Crystal record: RbLiCl2 (P-3m1)

RbLiCl2 was derived from RbAgBr2 (P-3m1; itself a randomly generated crystal) by replacing Br by Cl, then replacing Ag by Li.

How was it computed?
The geometry is from PBE (VASP, 520 eV cutoff) under symmetry constraints. Values from the machine-learned potential PET-OMat-S follow a separate relaxation.

Computing times, on virtual CPUs of a shared server
Method | k-points | One run
PBE (VASP) | 8×8×4 | 96 s on 1 CPU
PET-OMat-S | n/a | under 1 s on 1 CPU
One run is the wall time to compute the 4-atom cell from scratch, at fixed geometry with those k-points, plus any analysis of its bands, orbitals and charges, which differs between methods.

A machine-learned potential finds that this structure, once disturbed, distorts and gains at least 96 meV per atom.

Where are the atoms?
data_RbLiCl2
_symmetry_space_group_name_H-M 'P-3m1'
_symmetry_Int_Tables_number 164
_cell_length_a 4.048
_cell_length_b 4.048
_cell_length_c 7.334
_cell_angle_alpha 90
_cell_angle_beta 90
_cell_angle_gamma 120
loop_
_atom_site_label
_atom_site_fract_x
_atom_site_fract_y
_atom_site_fract_z
Cl1 0.6667 0.3333 0.3061
Rb1 0 0 0
Li1 0 0 0.5

What does the calculation predict?
Property | Method and value
Band gap (eV) | PBE gives 4.82
Formation energy (eV/atom) | PBE gives −1.789, PET-OMat-S gives −1.907
Volume per atom (Å³) | PBE gives 26.02, PET-OMat-S gives 26.05
Harmonic-mean electron mass (m_e) | PBE gives 0.465
Highest TO phonon at Γ (cm⁻¹) | PBE gives 282, PET-OMat-S gives 279

In PBE the gap is direct; the valence edge is mainly Cl p.

What is known of its stability?
At 0 K, PBE finds it unstable, with imaginary vibration at the zone centre (down to 92i cm⁻¹).